Relaxed structures from a DFT study of Si vacancy in CaSi2 (R-3m)

They can include metastable forms and reference structures, such as a clean host or a free molecule. Learned potentials proposed many of the starting structures, and made any amorphous part.

A periodic cell (Ca32Si63), relaxed in r2SCAN:
95
Lattice="0 -8.9353 10.1064 -7.7382 -4.4676 -10.1064 7.7382 -4.4676 -10.1064" pbc="T T T"
Ca -0.002 -8.943 -17.789
Si -0.001 -11.178 -15.645
Si -1.944 -7.823 -15.625
Si 1.935 -7.821 -15.635
Si -0.004 -8.94 -14.69
Ca -0.021 -11.158 -12.525
Ca -1.972 -7.839 -12.516
Ca 1.934 -7.822 -12.541
Si 0.001 -13.403 -10.521
Si 1.935 -10.053 -10.51
Si -1.944 -10.011 -10.459
Si -3.84 -6.729 -10.46
Si -0.001 -6.701 -10.505
Si 3.87 -6.701 -10.505
Si -4.054 -9.041 -9.954
Si 0 -15.636 -9.705
Si -1.938 -12.283 -9.729
Si 1.935 -12.286 -9.705
Si 0.019 -8.941 -9.705
Si 3.85 -8.941 -9.705
Si -5.804 -5.588 -9.728
Si -1.931 -5.564 -9.705
Si 1.934 -5.584 -9.695
Si 5.8 -5.564 -9.705
Ca -3.888 -11.158 -7.755
Ca -2.004 -7.858 -7.771
Ca 5.873 -7.858 -7.771
Ca -5.804 -7.839 -7.755
Ca -1.943 -14.516 -7.682
Ca 1.934 -14.519 -7.677
Ca -0.006 -11.163 -7.682
Ca 3.875 -11.163 -7.682
Ca 1.934 -7.812 -7.665
Ca -3.868 -4.475 -7.682
Ca 0.005 -4.47 -7.666
Ca 3.863 -4.47 -7.665
Si -3.878 -13.398 -5.539
Si -0.003 -13.401 -5.529
Si 3.872 -13.401 -5.529
Si -5.804 -10.052 -5.544
Si -1.942 -10.046 -5.538
Si 1.935 -10.041 -5.518
Si 5.811 -10.046 -5.538
Si -3.868 -6.71 -5.538
Si -0.009 -6.706 -5.532
Si 3.877 -6.706 -5.532
Si -1.925 -3.356 -5.518
Si 1.935 -3.341 -5.532
Si -1.941 -14.519 -4.584
Si 1.935 -14.519 -4.584
Si -3.87 -11.168 -4.593
Si -0.003 -11.163 -4.584
Si 3.872 -11.163 -4.584
Si -5.804 -7.818 -4.593
Si -1.93 -7.815 -4.582
Si 1.934 -7.796 -4.57
Si 5.798 -7.815 -4.582
Si -3.866 -4.473 -4.584
Si 0.018 -4.477 -4.57
Si 3.851 -4.478 -4.57
Ca -3.871 -13.426 -2.419
Ca -0.004 -13.4 -2.435
Ca 3.872 -13.4 -2.435
Ca -5.804 -10.052 -2.449
Ca -1.915 -10.039 -2.419
Ca 1.934 -10.008 -2.409
Ca 5.784 -10.039 -2.419
Ca -3.848 -6.691 -2.419
Ca -1.897 -3.372 -2.409
Ca 0.016 -6.691 -2.333
Ca 3.852 -6.691 -2.333
Ca 1.934 -3.37 -2.333
Si -5.804 -12.284 -0.414
Si -1.937 -12.284 -0.403
Si 1.934 -12.285 -0.399
Si 5.805 -12.284 -0.403
Si -3.871 -8.935 -0.414
Si 0.04 -8.946 -0.353
Si 3.829 -8.946 -0.353
Si -1.925 -5.544 -0.353
Si -0.03 -2.262 -0.353
Si 1.934 -7.603 0.151
Si 0.184 -4.573 0.153
Si -3.87 -11.168 0.401
Si -0.015 -11.181 0.401
Si 3.884 -11.181 0.401
Si -1.932 -7.816 0.378
Ca 1.934 -9.971 2.335
Ca -1.927 -10.049 2.424
Ca 0.018 -6.69 2.351
Si 0.009 -8.931 4.568
Si -1.928 -10.052 5.522
Si 1.934 -10.058 5.525
Si 0.001 -6.701 5.513
Ca 0.001 -8.958 7.687

A periodic cell (Ca32Si63), relaxed in r2SCAN:
95
Lattice="0 -8.9353 10.1064 -7.7382 -4.4676 -10.1064 7.7382 -4.4676 -10.1064" pbc="T T T"
Ca 0.008 -8.948 -17.769
Si -0.012 -11.182 -15.63
Si 1.935 -7.889 -15.62
Si -1.927 -7.815 -15.631
Si 0.01 -8.951 -14.69
Ca 1.935 -7.901 -12.56
Ca -1.935 -7.82 -12.552
Ca -0.007 -11.177 -12.539
Si 0.015 -6.694 -10.555
Si 3.855 -6.694 -10.555
Si 0.004 -13.406 -10.505
Si -1.936 -10.051 -10.515
Si 1.935 -10.076 -10.503
Si -3.867 -6.706 -10.515
Si 0.019 -15.627 -9.66
Si -1.935 -12.287 -9.71
Si 1.935 -12.309 -9.66
Si -3.869 -8.937 -9.702
Si 0.003 -8.93 -9.72
Si 3.867 -8.93 -9.72
Si -5.803 -5.587 -9.71
Si -1.927 -5.587 -9.72
Si 1.935 -5.586 -9.699
Si 5.797 -5.587 -9.72
Ca -1.94 -14.509 -7.663
Ca -3.866 -11.172 -7.676
Ca -0.013 -11.171 -7.663
Ca 3.883 -11.171 -7.663
Ca -5.803 -7.817 -7.676
Ca -1.934 -7.819 -7.674
Ca 1.935 -7.825 -7.681
Ca 5.804 -7.82 -7.674
Ca -3.876 -4.48 -7.663
Ca -0.004 -4.466 -7.681
Ca 3.874 -4.466 -7.681
Ca 1.935 -14.521 -7.445
Si -3.884 -13.409 -5.524
Si -0.06 -13.369 -5.514
Si 3.932 -13.368 -5.516
Si -5.803 -10.054 -5.528
Si 1.935 -10.062 -5.525
Si -1.938 -10.037 -5.524
Si 5.808 -10.037 -5.524
Si -3.856 -6.714 -5.524
Si -0.002 -6.704 -5.529
Si 3.872 -6.704 -5.529
Si -1.942 -3.348 -5.525
Si 1.935 -3.349 -5.529
Si -1.942 -14.505 -4.584
Si -3.867 -11.171 -4.58
Si -0.017 -11.171 -4.584
Si 3.887 -11.171 -4.584
Si -5.803 -7.818 -4.58
Si -1.934 -7.819 -4.573
Si 1.935 -7.821 -4.584
Si 5.804 -7.819 -4.573
Si -3.878 -4.484 -4.583
Si -0.001 -4.468 -4.584
Si 3.871 -4.468 -4.584
Ca -0.069 -13.364 -2.454
Ca 3.939 -13.364 -2.455
Ca -3.878 -13.407 -2.432
Ca -5.803 -10.053 -2.431
Ca 1.935 -10.053 -2.446
Ca -1.936 -10.044 -2.432
Ca 5.806 -10.044 -2.432
Ca -3.861 -6.71 -2.432
Ca 0.002 -6.702 -2.433
Ca 3.868 -6.702 -2.433
Ca -1.933 -3.353 -2.446
Ca 1.935 -3.354 -2.433
Si -5.803 -12.284 -0.399
Si -1.954 -12.276 -0.397
Si 1.935 -12.305 -0.449
Si 5.824 -12.276 -0.397
Si -3.872 -8.938 -0.398
Si 0.004 -8.936 -0.409
Si 3.866 -8.936 -0.409
Si -1.932 -5.583 -0.409
Si 1.935 -5.586 -0.401
Si -0.001 -2.238 -0.409
Si -3.887 -11.159 0.447
Si 0.005 -11.176 0.386
Si 3.865 -11.176 0.387
Si -1.933 -7.819 0.396
Si 1.935 -7.819 0.404
Si 0.001 -4.469 0.404
Ca 1.935 -10.054 2.433
Ca -1.927 -10.042 2.443
Ca -0.002 -6.704 2.43
Si 0.017 -8.942 4.583
Si 1.935 -10.054 5.533
Si -1.926 -10.038 5.523
Si -0.001 -6.703 5.526
Ca 0.01 -8.94 7.674
